Relaxed structures: Fm-3m NiSi2(111) on I-42d MgSiAs2(110)

7 cells of NiSi2(111) on 2 of MgSiAs2(110), with [1-21] along [1-11]; the film is strained by +2.9% and −1.2% in the plane and −0.4% along its normal. The learned potential PET-MAD placed the film on the substrate, for up to three pairs of terminations. DFT then relaxed up to 6 Å on each side of the interface, with the rest of the substrate held and the rest of the film rigid, and the same atoms of each slab alone.

The interface (44 As, 22 Mg, 28 Ni and 78 Si atoms), relaxed in r2SCAN+rVV10:
172
Lattice="6.7728 0 0 -3.2633 13.1466 0 0 0 48" pbc="T T F"
As 2.392 0.627 6.982
As 0.76 7.2 6.982
As 5.247 4.167 7.416
As 3.615 10.74 7.416
Mg 2.841 3.062 7.768
Mg 1.21 9.635 7.768
Si -1.135 6.445 7.862
Si -2.767 13.018 7.862
As 5.782 0.911 9.311
As 4.151 7.484 9.311
Mg 3.322 0.008 9.4
Mg 1.69 6.581 9.4
Si -0.794 3.27 9.475
Si -2.426 9.843 9.475
As 1.436 4.006 9.708
As -0.196 10.579 9.708
As 4.841 3.976 11.436
As 3.209 10.549 11.436
Si 2.594 3.285 11.613
Mg 5.123 6.568 11.591
Si 0.962 9.859 11.613
Mg 3.491 13.141 11.591
As 2.433 0.935 11.723
As 0.802 7.508 11.723
As 1.613 4.227 13.527
As -0.019 10.8 13.527
Si 3.386 0 13.677
Mg -0.816 3.287 13.677
Si 1.755 6.573 13.677
Mg -2.447 9.86 13.677
As 5.63 0.703 13.827
As 3.998 7.276 13.827
As 2.243 0.703 15.613
As 0.611 7.276 15.613
Si 0 0 15.763
Mg 2.571 3.287 15.763
Si -1.632 6.573 15.763
Mg 0.939 9.86 15.763
As 4.999 4.227 15.914
As 3.367 10.8 15.914
As 5.815 0.94 17.699
As 4.183 7.513 17.699
Mg 3.386 0 17.849
Si -0.816 3.287 17.849
Mg 1.755 6.573 17.849
Si -2.447 9.86 17.849
As 1.427 3.99 18
As -0.204 10.563 18
As 4.814 3.99 19.785
As 3.182 10.563 19.785
Mg 0 0 19.936
Si 2.571 3.287 19.936
Mg -1.632 6.573 19.936
Si 0.939 9.86 19.936
As 2.429 0.94 20.086
As 0.797 7.513 20.086
As 1.613 4.227 21.871
As -0.019 10.8 21.871
Si 3.386 0 22.022
Mg -0.816 3.287 22.022
Si 1.755 6.573 22.022
Mg -2.447 9.86 22.022
As 5.63 0.703 22.172
As 3.998 7.276 22.172
As 2.212 0.745 23.962
As 0.682 7.184 23.991
Mg 1.087 9.78 24.037
Si 6.739 0.044 24.146
Mg 2.418 3.311 24.148
Si -1.578 6.519 24.066
As 4.866 4.189 24.249
As 3.464 10.851 24.26
As 4.308 7.563 25.936
Si -2.155 9.863 26.048
As 5.711 0.922 26.139
Mg 2.033 6.357 26.128
Mg 0.012 13.123 26.201
Si 5.668 3.312 26.29
As 0.076 10.579 26.27
As 1.129 3.932 26.361
As 4.179 4.436 27.92
As 3.6 10.31 28.084
As 0.952 7.458 28.157
Si 1.278 9.772 28.164
Si 2.151 3.153 28.283
Mg -1.593 7.067 28.333
Mg 2.967 12.901 28.428
As 2.623 0.836 28.671
Si 4.623 1.372 30.288
Si 4.574 5.083 30.328
Si 4.513 9.059 30.263
Si 1.193 10.74 30.346
Si 1.229 3.364 30.416
Si 1.269 7.07 30.431
Si -2.034 12.657 30.433
Ni -1.103 7.055 31.034
Ni 2.45 12.636 31.041
Ni 2.397 1.404 31.128
Ni 5.757 3.235 31.118
Ni 2.377 5.199 31.221
Ni -0.994 10.815 31.194
Ni 2.372 8.931 31.265
Si 0.1 5.18 31.716
Si 0.146 1.372 31.806
Si 3.529 3.28 31.794
Si 0.132 8.905 31.79
Si 3.549 10.771 31.849
Si 0.253 12.66 31.827
Si 3.505 7.062 31.851
Si -1.01 7.03 33.34
Si 2.398 1.376 33.415
Si 5.784 3.236 33.386
Si 2.424 5.157 33.449
Si -0.936 10.777 33.437
Si 2.495 12.646 33.368
Si 2.44 8.892 33.481
Ni 0.151 5.142 34.11
Ni 0.172 1.362 34.157
Ni 3.553 3.245 34.158
Ni 3.575 7.02 34.224
Ni 0.186 8.874 34.165
Ni 3.607 10.776 34.198
Ni 0.274 12.649 34.164
Si 4.709 1.373 34.919
Si 1.314 3.259 34.906
Si 4.718 5.125 34.912
Si 1.334 6.998 34.918
Si -2.026 8.885 34.929
Si 1.379 10.752 34.925
Si -1.962 12.637 34.932
Si 0.193 1.354 36.494
Si 3.597 3.232 36.494
Si 0.228 5.11 36.494
Si 3.632 6.989 36.494
Si 0.263 8.867 36.494
Si 3.667 10.745 36.494
Si 0.298 12.623 36.494
Ni 4.737 1.348 37.232
Ni 1.368 3.226 37.232
Ni 4.772 5.104 37.232
Ni 1.403 6.982 37.232
Ni -1.966 8.86 37.232
Ni 1.438 10.738 37.232
Ni -1.931 12.616 37.232
Si 2.502 1.344 38.017
Si 5.905 3.222 38.017
Si 2.537 5.101 38.017
Si -0.832 6.979 38.017
Si 2.572 8.857 38.017
Si -0.797 10.735 38.017
Si 2.607 12.613 38.017
Si 4.719 1.349 39.593
Si 1.35 3.227 39.593
Si 4.754 5.105 39.593
Si 1.385 6.983 39.593
Si -1.983 8.861 39.593
Si 1.421 10.739 39.593
Si -1.948 12.617 39.593
Ni 2.49 1.342 40.301
Ni 5.893 3.22 40.301
Ni 2.525 5.098 40.301
Ni -0.844 6.976 40.301
Ni 2.56 8.854 40.301
Ni -0.809 10.732 40.301
Ni 2.595 12.611 40.301
Si 0.258 1.337 41.052
Si 3.662 3.215 41.052
Si 0.293 5.093 41.052
Si 3.697 6.972 41.052
Si 0.328 8.85 41.052
Si 3.732 10.728 41.052
Si 0.363 12.606 41.052

The strained slab of Fm-3m NiSi2(111) alone (28 Ni and 56 Si atoms), relaxed in r2SCAN+rVV10:
84
Lattice="6.7728 0 0 -3.2633 13.1466 0 0 0 24" pbc="T T F"
Si 4.638 1.361 6.697
Si 1.269 3.239 6.697
Si 4.673 5.117 6.697
Si 1.304 6.995 6.697
Si -2.065 8.873 6.697
Si 1.339 10.751 6.697
Si -2.029 12.629 6.697
Ni 2.392 1.358 7.403
Ni 5.796 3.236 7.403
Ni 2.427 5.114 7.403
Ni -0.942 6.992 7.403
Ni 2.462 8.87 7.403
Ni -0.906 10.748 7.403
Ni 2.498 12.626 7.403
Si 0.157 1.353 8.093
Si 3.562 3.231 8.093
Si 0.193 5.109 8.093
Si 3.597 6.987 8.093
Si 0.228 8.865 8.093
Si 3.632 10.743 8.093
Si 0.263 12.621 8.093
Si 2.403 1.353 9.681
Si 5.807 3.231 9.681
Si 2.438 5.109 9.681
Si -0.93 6.987 9.681
Si 2.474 8.865 9.681
Si -0.895 10.743 9.681
Si 2.509 12.621 9.681
Ni 0.166 1.349 10.45
Ni 3.57 3.227 10.45
Ni 0.201 5.105 10.45
Ni 3.605 6.984 10.45
Ni 0.236 8.862 10.45
Ni 3.64 10.74 10.45
Ni 0.271 12.618 10.45
Si 4.708 1.344 11.217
Si 1.339 3.222 11.217
Si 4.743 5.1 11.217
Si 1.374 6.978 11.217
Si -1.994 8.857 11.217
Si 1.41 10.735 11.217
Si -1.959 12.613 11.217
Si 0.192 1.343 12.784
Si 3.596 3.221 12.784
Si 0.228 5.099 12.784
Si 3.632 6.977 12.784
Si 0.263 8.855 12.784
Si 3.667 10.733 12.784
Si 0.298 12.612 12.784
Ni 4.736 1.337 13.523
Ni 1.368 3.215 13.523
Ni 4.772 5.093 13.523
Ni 1.403 6.971 13.523
Ni -1.966 8.849 13.523
Ni 1.438 10.727 13.523
Ni -1.931 12.605 13.523
Si 2.501 1.333 14.307
Si 5.905 3.211 14.307
Si 2.536 5.089 14.307
Si -0.832 6.967 14.307
Si 2.572 8.845 14.307
Si -0.797 10.723 14.307
Si 2.607 12.602 14.307
Si 4.719 1.337 15.883
Si 1.35 3.215 15.883
Si 4.754 5.093 15.883
Si 1.385 6.971 15.883
Si -1.984 8.85 15.883
Si 1.42 10.728 15.883
Si -1.948 12.606 15.883
Ni 2.489 1.331 16.591
Ni 5.893 3.209 16.591
Ni 2.524 5.087 16.591
Ni -0.844 6.965 16.591
Ni 2.56 8.843 16.591
Ni -0.809 10.721 16.591
Ni 2.595 12.599 16.591
Si 0.258 1.326 17.343
Si 3.662 3.204 17.343
Si 0.293 5.082 17.343
Si 3.697 6.96 17.343
Si 0.328 8.838 17.343
Si 3.732 10.717 17.343
Si 0.363 12.595 17.343
